Relaxed structures from a DFT study of Ni(C2H5)Cl adsorbed on Ni(111)

They can include metastable forms and reference structures, such as a clean host or a free molecule. Learned potentials proposed many of the starting structures, and made any amorphous part.

A slab (C2ClH5Ni65, net moment 40.2 μB), relaxed in rev-vdW-DF2 with the first 32 atoms held:
73
Lattice="9.8909 0 0 -4.9455 8.5658 0 0 0 22.5" pbc="T T F"
Ni 0 0 6
Ni 2.473 0 6
Ni 4.946 0 6
Ni 7.418 0 6
Ni -1.236 2.141 6
Ni 1.236 2.141 6
Ni 3.709 2.141 6
Ni 6.182 2.141 6
Ni -2.473 4.283 6
Ni 0 4.283 6
Ni 2.473 4.283 6
Ni 4.946 4.283 6
Ni -3.709 6.424 6
Ni -1.236 6.424 6
Ni 1.236 6.424 6
Ni 3.709 6.424 6
Ni 0 1.428 8.019
Ni 2.473 1.428 8.019
Ni 4.946 1.428 8.019
Ni 7.418 1.428 8.019
Ni -1.236 3.569 8.019
Ni 1.236 3.569 8.019
Ni 3.709 3.569 8.019
Ni 6.182 3.569 8.019
Ni -2.473 5.71 8.019
Ni 0 5.71 8.019
Ni 2.473 5.71 8.019
Ni 4.946 5.71 8.019
Ni -3.709 7.852 8.019
Ni -1.236 7.852 8.019
Ni 1.236 7.852 8.019
Ni 3.709 7.852 8.019
Ni 1.237 0.711 10.025
Ni 3.714 0.711 10.023
Ni 6.189 0.711 10.025
Ni 8.654 0.716 10.027
Ni 0 2.855 10.028
Ni 2.476 2.856 10.026
Ni 4.946 2.854 10.017
Ni 1.234 4.996 10.025
Ni 3.707 5.011 10.045
Ni 6.19 4.993 10.037
Ni -2.472 7.138 10.018
Ni 0.005 7.133 10.024
Ni 4.933 7.132 10.045
Ni 7.418 2.872 10.056
Ni -1.251 4.989 10.056
Ni 2.498 7.124 10.066
Ni 0.003 0.023 12.018
Ni 2.483 0.017 12.02
Ni 7.415 0.008 12.017
Ni -1.228 2.135 12.024
Ni 1.237 2.14 12.028
Ni 3.701 2.125 12.019
Ni 6.171 2.119 12.017
Ni 4.91 4.227 11.986
Ni 0.009 4.278 12.024
Ni 2.453 4.269 12.019
Ni -1.222 6.444 12.017
Ni 1.226 6.422 12.013
Ni -3.68 6.487 11.992
Ni 0.003 8.564 12.025
Ni -2.471 4.282 12.173
Ni 3.732 6.406 12.258
Ni 5.376 5.455 13.874
H 3.017 7.044 13.974
Cl 7.205 4.403 14.431
C 3.775 6.365 14.457
H 2.311 4.764 14.701
H 4.394 7.066 15.059
C 3.063 5.304 15.298
H 3.752 4.552 15.716
H 2.549 5.778 16.153

A slab (C2ClH5Ni65, net moment 40.2 μB), relaxed in rev-vdW-DF2 with the first 32 atoms held:
73
Lattice="9.8909 0 0 -4.9455 8.5658 0 0 0 22.5" pbc="T T F"
Ni 0 0 6
Ni 2.473 0 6
Ni 4.946 0 6
Ni 7.418 0 6
Ni -1.236 2.141 6
Ni 1.236 2.141 6
Ni 3.709 2.141 6
Ni 6.182 2.141 6
Ni -2.473 4.283 6
Ni 0 4.283 6
Ni 2.473 4.283 6
Ni 4.946 4.283 6
Ni -3.709 6.424 6
Ni -1.236 6.424 6
Ni 1.236 6.424 6
Ni 3.709 6.424 6
Ni 0 1.428 8.019
Ni 2.473 1.428 8.019
Ni 4.946 1.428 8.019
Ni 7.418 1.428 8.019
Ni -1.236 3.569 8.019
Ni 1.236 3.569 8.019
Ni 3.709 3.569 8.019
Ni 6.182 3.569 8.019
Ni -2.473 5.71 8.019
Ni 0 5.71 8.019
Ni 2.473 5.71 8.019
Ni 4.946 5.71 8.019
Ni -3.709 7.852 8.019
Ni -1.236 7.852 8.019
Ni 1.236 7.852 8.019
Ni 3.709 7.852 8.019
Ni 6.184 0.715 10.024
Ni 8.66 0.716 10.024
Ni 0.006 2.848 10.026
Ni 2.476 2.849 10.027
Ni 4.947 2.848 10.025
Ni -1.244 4.983 10.046
Ni 1.238 4.993 10.025
Ni 3.715 4.993 10.025
Ni 6.198 4.981 10.047
Ni -2.468 7.142 10.036
Ni 0.004 7.133 10.019
Ni 2.476 7.138 10.023
Ni 4.948 7.133 10.016
Ni 1.254 0.699 10.058
Ni 3.699 0.698 10.056
Ni 7.423 2.879 10.065
Ni 7.42 0 12.023
Ni -1.227 2.132 12.017
Ni 1.237 2.146 12.025
Ni 3.712 2.144 12.022
Ni 6.177 2.132 12.012
Ni 0.027 4.269 12.018
Ni 2.476 4.278 12.027
Ni 4.926 4.268 12.02
Ni -1.164 6.412 11.992
Ni 1.26 6.42 12.021
Ni 3.692 6.421 12.019
Ni 6.118 6.417 11.986
Ni 0.029 8.562 12.02
Ni 4.922 8.563 12.017
Ni -2.471 8.561 12.173
Ni -2.474 4.307 12.264
Ni -2.477 6.204 13.877
H 7.622 3.369 13.984
Cl -2.466 8.315 14.431
C -2.489 4.365 14.462
H 5.287 3.88 14.695
H -1.578 4.561 15.069
C 6.122 4.272 15.295
H 5.803 5.246 15.703
H 6.275 3.598 16.156

A slab (C2ClH5Ni65, net moment 40.2 μB), relaxed in rev-vdW-DF2 with the first 32 atoms held:
73
Lattice="9.8909 0 0 -4.9455 8.5658 0 0 0 22.5" pbc="T T F"
Ni 0 0 6
Ni 2.473 0 6
Ni 4.946 0 6
Ni 7.418 0 6
Ni -1.236 2.141 6
Ni 1.236 2.141 6
Ni 3.709 2.141 6
Ni 6.182 2.141 6
Ni -2.473 4.283 6
Ni 0 4.283 6
Ni 2.473 4.283 6
Ni 4.946 4.283 6
Ni -3.709 6.424 6
Ni -1.236 6.424 6
Ni 1.236 6.424 6
Ni 3.709 6.424 6
Ni 0 1.428 8.019
Ni 2.473 1.428 8.019
Ni 4.946 1.428 8.019
Ni 7.418 1.428 8.019
Ni -1.236 3.569 8.019
Ni 1.236 3.569 8.019
Ni 3.709 3.569 8.019
Ni 6.182 3.569 8.019
Ni -2.473 5.71 8.019
Ni 0 5.71 8.019
Ni 2.473 5.71 8.019
Ni 4.946 5.71 8.019
Ni -3.709 7.852 8.019
Ni -1.236 7.852 8.019
Ni 1.236 7.852 8.019
Ni 3.709 7.852 8.019
Ni 1.237 0.713 10.018
Ni 3.714 0.709 10.024
Ni 8.642 0.707 10.045
Ni 0.001 2.852 10.025
Ni 2.477 2.852 10.023
Ni 4.953 2.853 10.025
Ni 7.418 2.857 10.027
Ni -1.237 4.997 10.028
Ni 1.239 4.998 10.026
Ni 3.71 4.996 10.017
Ni -0.003 7.137 10.025
Ni 4.954 7.134 10.037
Ni 2.471 7.153 10.045
Ni 6.207 0.699 10.066
Ni 6.181 5.013 10.056
Ni -2.487 7.13 10.056
Ni 2.486 0.02 12.017
Ni 0.029 0.062 11.993
Ni 3.712 2.14 12.025
Ni 6.179 2.15 12.017
Ni -1.234 2.165 12.017
Ni 1.247 2.158 12.02
Ni -2.464 4.277 12.024
Ni 0.001 4.282 12.028
Ni 2.464 4.266 12.019
Ni 4.935 4.261 12.017
Ni -1.227 6.42 12.024
Ni 1.217 6.41 12.019
Ni 3.673 6.368 11.986
Ni -0.011 8.563 12.013
Ni -3.707 6.423 12.173
Ni 2.496 8.547 12.257
Ni 4.139 7.596 13.875
H 6.725 0.619 13.968
Cl 5.969 6.545 14.43
C 2.541 8.511 14.455
H 1.08 6.909 14.708
H 8.103 0.652 15.052
C 1.831 7.453 15.301
H 2.523 6.703 15.721
H 1.318 7.928 16.156

A slab (C2ClH5Ni65, net moment 40.2 μB), relaxed in rev-vdW-DF2 with the first 32 atoms held:
73
Lattice="9.8909 0 0 -4.9455 8.5658 0 0 0 22.5" pbc="T T F"
Ni 0 0 6
Ni 2.473 0 6
Ni 4.946 0 6
Ni 7.418 0 6
Ni -1.236 2.141 6
Ni 1.236 2.141 6
Ni 3.709 2.141 6
Ni 6.182 2.141 6
Ni -2.473 4.283 6
Ni 0 4.283 6
Ni 2.473 4.283 6
Ni 4.946 4.283 6
Ni -3.709 6.424 6
Ni -1.236 6.424 6
Ni 1.236 6.424 6
Ni 3.709 6.424 6
Ni 0 1.428 8.019
Ni 2.473 1.428 8.019
Ni 4.946 1.428 8.019
Ni 7.418 1.428 8.019
Ni -1.236 3.569 8.019
Ni 1.236 3.569 8.019
Ni 3.709 3.569 8.019
Ni 6.182 3.569 8.019
Ni -2.473 5.71 8.019
Ni 0 5.71 8.019
Ni 2.473 5.71 8.019
Ni 4.946 5.71 8.019
Ni -3.709 7.852 8.019
Ni -1.236 7.852 8.019
Ni 1.236 7.852 8.019
Ni 3.709 7.852 8.019
Ni 1.239 0.716 10.027
Ni 3.709 0.711 10.015
Ni 8.654 0.714 10.025
Ni 4.956 2.848 10.041
Ni -0.002 2.856 10.026
Ni 2.475 2.866 10.044
Ni -1.231 4.99 10.026
Ni 3.7 4.99 10.042
Ni 6.185 4.998 10.015
Ni -2.467 7.135 10.023
Ni 0.008 7.137 10.025
Ni 2.471 7.141 10.027
Ni 4.944 7.135 10.027
Ni 6.181 0.736 10.062
Ni 7.398 2.845 10.063
Ni 1.256 4.986 10.058
Ni 7.423 0.002 12.017
Ni 9.889 0 12.028
Ni -1.233 2.136 12.015
Ni 1.218 2.126 12.019
Ni 3.682 2.074 11.989
Ni -2.457 4.304 12.018
Ni -0.013 4.282 12.022
Ni 4.987 4.339 11.984
Ni -3.699 6.441 12.02
Ni -1.235 6.423 12.027
Ni 1.23 6.436 12.023
Ni 3.713 6.448 12.019
Ni -2.483 8.548 12.021
Ni -0.012 8.541 12.015
Ni 2.469 4.285 12.166
Ni 6.151 2.163 12.278
Ni 4.478 3.132 13.873
H 6.834 1.532 13.986
Cl 2.648 4.179 14.428
C 6.078 2.222 14.464
H 7.549 3.817 14.702
H 5.455 1.526 15.067
C 6.798 3.28 15.301
H 6.111 4.035 15.72
H 7.313 2.806 16.155

A slab (C2ClH5Ni65, net moment 40.3 μB), relaxed in rev-vdW-DF2 with the first 32 atoms held:
73
Lattice="9.8909 0 0 -4.9455 8.5658 0 0 0 22.5" pbc="T T F"
Ni 0 0 6
Ni 2.473 0 6
Ni 4.946 0 6
Ni 7.418 0 6
Ni -1.236 2.141 6
Ni 1.236 2.141 6
Ni 3.709 2.141 6
Ni 6.182 2.141 6
Ni -2.473 4.283 6
Ni 0 4.283 6
Ni 2.473 4.283 6
Ni 4.946 4.283 6
Ni -3.709 6.424 6
Ni -1.236 6.424 6
Ni 1.236 6.424 6
Ni 3.709 6.424 6
Ni 0 1.428 8.019
Ni 2.473 1.428 8.019
Ni 4.946 1.428 8.019
Ni 7.418 1.428 8.019
Ni -1.236 3.569 8.019
Ni 1.236 3.569 8.019
Ni 3.709 3.569 8.019
Ni 6.182 3.569 8.019
Ni -2.473 5.71 8.019
Ni 0 5.71 8.019
Ni 2.473 5.71 8.019
Ni 4.946 5.71 8.019
Ni -3.709 7.852 8.019
Ni -1.236 7.852 8.019
Ni 1.236 7.852 8.019
Ni 3.709 7.852 8.019
Ni 1.24 0.715 10.014
Ni 3.725 0.706 10.043
Ni 8.656 0.707 10.025
Ni 0.001 2.851 10.022
Ni 2.481 2.851 10.027
Ni 4.954 2.857 10.027
Ni 7.416 2.853 10.025
Ni -1.229 4.992 10.015
Ni 1.241 4.998 10.027
Ni 3.717 4.997 10.024
Ni -2.476 7.131 10.038
Ni 0.006 7.148 10.045
Ni 2.482 7.138 10.026
Ni 6.169 0.702 10.058
Ni 6.191 5.019 10.062
Ni 4.972 7.128 10.064
Ni -0.011 0.023 12.018
Ni 2.437 0.055 11.983
Ni -1.234 2.14 12.024
Ni 1.232 2.158 12.02
Ni 3.711 2.165 12.021
Ni 6.191 2.152 12.022
Ni -2.454 4.257 12.017
Ni 0.016 4.264 12.021
Ni 2.481 4.283 12.027
Ni 4.948 4.286 12.015
Ni -1.203 6.358 11.989
Ni 1.261 6.407 12.02
Ni 3.712 6.42 12.015
Ni 2.491 8.563 12.024
Ni 4.954 0.001 12.17
Ni -3.672 6.447 12.278
Ni -2.007 7.409 13.875
H 5.54 5.792 14.003
Cl -0.176 8.454 14.431
C -3.61 6.502 14.467
H 4.784 8.075 14.684
H -2.97 5.828 15.08
C -4.343 7.562 15.289
H -3.669 8.337 15.691
H 5.044 7.094 16.154
